Relaxed structures: Fm-3m Rh(111) on C2/m GaTe(20-1)

15 cells of Rh(111) on 2 of GaTe(20-1), with [01-1] along [010]; the film is strained by +4.5% and −1.4% in the plane and −0.7% along its normal. The learned potential PET-MAD placed the film on the substrate, for up to three pairs of terminations. DFT then relaxed up to 6 Å on each side of the interface, with the rest of the substrate held and the rest of the film rigid, and the same atoms of each slab alone.

The interface (36 Ga, 90 Rh and 36 Te atoms), relaxed in r2SCAN+rVV10:
162
Lattice="-8.1425 0 0 2.0356 -11.8419 0 0 0 48" pbc="T T F"
Te -6.107 -2.716 7.458
Te -2.036 -2.716 7.458
Te -6.111 -10.886 8.183
Te -2.04 -10.886 8.183
Te -4.073 -6.365 8.287
Te -0.002 -6.365 8.287
Ga -4.075 -1.634 8.809
Ga -0.003 -1.634 8.809
Ga -6.113 -4.822 9.072
Ga -2.042 -4.822 9.072
Ga -4.077 -10.267 9.81
Ga -0.005 -10.267 9.81
Ga -4.072 -7.938 10.479
Ga 0 -7.938 10.479
Ga -4.07 -1.551 11.224
Ga 0.002 -1.551 11.224
Ga -6.107 -4.721 11.488
Ga -2.036 -4.721 11.488
Te -6.107 -0.006 11.992
Te -2.036 -0.006 11.992
Te -6.107 -7.308 12.109
Te -2.036 -7.308 12.109
Te -4.071 -3.644 12.843
Te 0 -3.644 12.843
Te -6.107 -9.995 14.996
Te -2.036 -9.995 14.996
Te -4.071 -6.331 15.73
Te 0 -6.331 15.73
Te -6.107 -1.791 15.848
Te -2.036 -1.791 15.848
Ga -4.071 -8.925 16.34
Ga 0 -8.925 16.34
Ga -4.071 -0.243 16.622
Ga 0 -0.243 16.622
Ga -6.107 -5.716 17.361
Ga -2.036 -5.716 17.361
Ga -6.107 -3.376 18.02
Ga -2.036 -3.376 18.02
Ga -4.071 -8.85 18.759
Ga 0 -8.85 18.759
Ga -4.071 -0.168 19.042
Ga 0 -0.168 19.042
Te -6.107 -7.301 19.534
Te -2.036 -7.301 19.534
Te -4.071 -2.761 19.651
Te 0 -2.761 19.651
Te -4.071 -10.939 20.385
Te 0 -10.939 20.385
Te -4.071 -5.449 22.539
Te 0 -5.449 22.539
Te -6.105 -9.216 23.309
Te -2.014 -9.211 23.318
Te -6.107 -1.785 23.272
Te -2.036 -1.785 23.272
Ga -6.098 -4.383 23.89
Ga -2.048 -4.381 23.879
Ga -4.063 -7.654 23.98
Ga 0.013 -7.641 24.042
Ga -4.061 -1.176 24.949
Ga -0.008 -1.163 24.912
Ga -6.127 -10.69 25.628
Ga -1.919 -10.686 25.648
Ga -6.082 -4.144 26.311
Ga -2.151 -4.139 26.29
Ga -4.074 -7.554 26.383
Ga 0.04 -7.616 26.462
Te -4.028 -10.084 27.23
Te -0.05 -2.747 27.178
Te -4.122 -2.633 27.39
Te 0.073 -10.107 27.475
Te -2.019 -6.426 27.65
Te -6.094 -6.401 27.709
Rh -3.893 -9.938 29.804
Rh -1.188 -9.926 29.826
Rh 1.533 -9.928 29.818
Rh -5.66 -2.794 29.825
Rh -2.95 -2.798 29.82
Rh -0.222 -2.792 29.786
Rh -4.439 -0.452 29.847
Rh -5.372 -7.586 29.891
Rh -2.673 -7.579 29.884
Rh 0.044 -7.557 29.856
Rh -4.179 -5.172 29.885
Rh -1.453 -5.15 29.871
Rh -6.91 -5.137 29.871
Rh -7.147 -0.451 29.863
Rh -1.717 -0.448 29.85
Rh -3.771 -11.493 31.981
Rh -1.056 -11.49 31.984
Rh 1.659 -11.493 31.992
Rh -5.259 -9.141 31.98
Rh -2.547 -9.134 31.971
Rh 0.172 -9.124 31.989
Rh -1.324 -6.752 32.001
Rh -6.761 -6.747 31.998
Rh -4.041 -6.749 32.011
Rh -5.541 -4.372 32.003
Rh -2.838 -4.374 31.999
Rh -0.127 -4.361 31.984
Rh -7.022 -2.016 31.983
Rh -4.315 -2.012 31.982
Rh -1.599 -2.018 31.967
Rh -5.132 -10.697 34.15
Rh -2.429 -10.688 34.142
Rh 0.289 -10.686 34.143
Rh -6.633 -8.314 34.148
Rh -3.918 -8.32 34.139
Rh -1.202 -8.316 34.145
Rh -6.919 -3.566 34.147
Rh -1.493 -3.564 34.144
Rh -2.973 -1.209 34.148
Rh -0.254 -1.216 34.148
Rh -5.421 -5.942 34.155
Rh -2.694 -5.947 34.159
Rh 0.013 -5.941 34.151
Rh -4.204 -3.563 34.153
Rh -5.679 -1.212 34.157
Rh -3.805 -9.89 36.333
Rh -1.091 -9.89 36.333
Rh 1.623 -9.89 36.333
Rh -5.298 -7.522 36.333
Rh -2.584 -7.522 36.333
Rh 0.13 -7.522 36.333
Rh -6.791 -5.154 36.333
Rh -4.077 -5.154 36.333
Rh -1.363 -5.154 36.333
Rh -5.57 -2.785 36.333
Rh -2.855 -2.785 36.333
Rh -0.141 -2.785 36.333
Rh -7.062 -0.417 36.333
Rh -4.348 -0.417 36.333
Rh -1.634 -0.417 36.333
Rh -3.681 -11.459 38.48
Rh -0.967 -11.459 38.48
Rh 1.748 -11.459 38.48
Rh -5.174 -9.09 38.48
Rh -2.459 -9.09 38.48
Rh 0.255 -9.09 38.48
Rh -6.666 -6.722 38.48
Rh -3.952 -6.722 38.48
Rh -1.238 -6.722 38.48
Rh -5.445 -4.354 38.48
Rh -2.731 -4.354 38.48
Rh -0.017 -4.354 38.48
Rh -6.938 -1.985 38.48
Rh -4.224 -1.985 38.48
Rh -1.51 -1.985 38.48
Rh -5.053 -10.662 40.592
Rh -2.339 -10.662 40.592
Rh 0.375 -10.662 40.592
Rh -6.546 -8.293 40.592
Rh -3.832 -8.293 40.592
Rh -1.118 -8.293 40.592
Rh -5.325 -5.925 40.592
Rh -2.611 -5.925 40.592
Rh 0.103 -5.925 40.592
Rh -6.818 -3.557 40.592
Rh -4.104 -3.557 40.592
Rh -1.389 -3.557 40.592
Rh -5.596 -1.188 40.592
Rh -2.882 -1.188 40.592
Rh -0.168 -1.188 40.592

The slab of C2/m GaTe(20-1) alone (36 Ga and 36 Te atoms), relaxed in r2SCAN+rVV10:
72
Lattice="-8.1425 0 0 2.0356 -11.8419 0 0 0 33.6" pbc="T T F"
Te -6.107 -2.716 6.576
Te -2.036 -2.716 6.576
Te -6.111 -10.886 7.3
Te -2.04 -10.886 7.3
Te -4.073 -6.365 7.404
Te -0.002 -6.365 7.404
Ga -4.075 -1.634 7.926
Ga -0.003 -1.634 7.926
Ga -6.113 -4.822 8.189
Ga -2.042 -4.822 8.189
Ga -4.077 -10.267 8.927
Ga -0.005 -10.267 8.927
Ga -4.072 -7.938 9.596
Ga 0 -7.938 9.596
Ga -4.07 -1.551 10.342
Ga 0.002 -1.551 10.342
Ga -6.107 -4.721 10.605
Ga -2.036 -4.721 10.605
Te -6.107 -0.006 11.109
Te -2.036 -0.006 11.109
Te -6.107 -7.308 11.226
Te -2.036 -7.308 11.226
Te -4.071 -3.644 11.96
Te 0 -3.644 11.96
Te -6.107 -9.995 14.114
Te -2.036 -9.995 14.114
Te -4.071 -6.331 14.847
Te 0 -6.331 14.847
Te -6.107 -1.791 14.965
Te -2.036 -1.791 14.965
Ga -4.071 -8.925 15.457
Ga 0 -8.925 15.457
Ga -4.071 -0.243 15.739
Ga 0 -0.243 15.739
Ga -6.107 -5.716 16.478
Ga -2.036 -5.716 16.478
Ga -6.107 -3.376 17.137
Ga -2.036 -3.376 17.137
Ga -4.071 -8.85 17.877
Ga 0 -8.85 17.877
Ga -4.071 -0.168 18.159
Ga 0 -0.168 18.159
Te -6.107 -7.301 18.651
Te -2.036 -7.301 18.651
Te -4.071 -2.761 18.769
Te 0 -2.761 18.769
Te -4.071 -10.939 19.502
Te 0 -10.939 19.502
Te -4.071 -5.449 21.656
Te 0 -5.449 21.656
Te -6.107 -1.785 22.389
Te -2.036 -1.785 22.389
Te -6.108 -9.085 22.495
Te -2.036 -9.085 22.495
Ga -6.107 -4.378 23.001
Ga -2.036 -4.378 23.001
Ga -4.072 -7.543 23.269
Ga -0.001 -7.543 23.269
Ga -4.071 -1.166 24.015
Ga 0 -1.166 24.015
Ga -6.107 -10.669 24.67
Ga -2.036 -10.67 24.67
Ga -6.106 -4.282 25.423
Ga -2.035 -4.283 25.423
Ga -4.072 -7.471 25.688
Ga 0 -7.471 25.688
Te -4.07 -2.737 26.2
Te 0.001 -2.737 26.2
Te -4.071 -10.066 26.297
Te 0 -10.066 26.297
Te -6.107 -6.394 27.029
Te -2.036 -6.394 27.029

The strained slab of Fm-3m Rh(111) alone (90 Rh atoms), relaxed in r2SCAN+rVV10:
90
Lattice="-8.1425 0 0 2.0356 -11.8419 0 0 0 24" pbc="T T F"
Rh -3.892 -9.902 6.634
Rh -1.177 -9.902 6.634
Rh 1.536 -9.901 6.634
Rh -5.385 -7.533 6.634
Rh -2.671 -7.533 6.635
Rh 0.043 -7.533 6.635
Rh -6.878 -5.165 6.635
Rh -4.164 -5.164 6.635
Rh -1.449 -5.165 6.634
Rh -5.656 -2.797 6.634
Rh -2.942 -2.797 6.634
Rh -0.228 -2.796 6.635
Rh -7.149 -0.428 6.634
Rh -4.436 -0.427 6.635
Rh -1.721 -0.428 6.634
Rh -3.765 -11.476 8.752
Rh -1.051 -11.477 8.752
Rh 1.663 -11.476 8.752
Rh -5.258 -9.108 8.752
Rh -2.543 -9.108 8.752
Rh 0.17 -9.108 8.752
Rh -6.751 -6.74 8.752
Rh -4.037 -6.74 8.752
Rh -1.323 -6.74 8.752
Rh -5.53 -4.371 8.752
Rh -2.815 -4.371 8.752
Rh -0.101 -4.372 8.752
Rh -7.022 -2.003 8.752
Rh -4.308 -2.003 8.752
Rh -1.594 -2.003 8.752
Rh -5.134 -10.67 10.909
Rh -2.42 -10.67 10.909
Rh 0.294 -10.67 10.909
Rh -6.627 -8.302 10.909
Rh -3.913 -8.302 10.909
Rh -1.199 -8.302 10.909
Rh -5.406 -5.934 10.909
Rh -2.692 -5.933 10.909
Rh 0.023 -5.934 10.909
Rh -6.899 -3.565 10.909
Rh -4.184 -3.565 10.909
Rh -1.47 -3.565 10.909
Rh -5.677 -1.197 10.909
Rh -2.963 -1.197 10.909
Rh -0.249 -1.197 10.909
Rh -3.801 -9.88 13.093
Rh -1.087 -9.88 13.093
Rh 1.627 -9.88 13.093
Rh -5.294 -7.511 13.093
Rh -2.58 -7.511 13.093
Rh 0.134 -7.511 13.093
Rh -6.787 -5.143 13.093
Rh -4.073 -5.143 13.093
Rh -1.358 -5.143 13.093
Rh -5.565 -2.775 13.093
Rh -2.851 -2.775 13.093
Rh -0.137 -2.775 13.093
Rh -7.058 -0.406 13.093
Rh -4.344 -0.406 13.093
Rh -1.63 -0.406 13.093
Rh -3.677 -11.448 15.24
Rh -0.963 -11.448 15.24
Rh 1.752 -11.448 15.24
Rh -5.169 -9.08 15.24
Rh -2.455 -9.08 15.24
Rh 0.259 -9.08 15.24
Rh -6.662 -6.711 15.24
Rh -3.948 -6.711 15.24
Rh -1.234 -6.711 15.24
Rh -5.441 -4.343 15.24
Rh -2.727 -4.343 15.24
Rh -0.012 -4.343 15.24
Rh -6.934 -1.975 15.24
Rh -4.22 -1.975 15.24
Rh -1.505 -1.975 15.24
Rh -5.049 -10.651 17.352
Rh -2.335 -10.651 17.352
Rh 0.379 -10.651 17.352
Rh -6.542 -8.283 17.352
Rh -3.828 -8.283 17.352
Rh -1.114 -8.283 17.352
Rh -5.321 -5.915 17.352
Rh -2.607 -5.915 17.352
Rh 0.108 -5.915 17.352
Rh -6.813 -3.546 17.352
Rh -4.099 -3.546 17.352
Rh -1.385 -3.546 17.352
Rh -5.592 -1.178 17.352
Rh -2.878 -1.178 17.352
Rh -0.164 -1.178 17.352
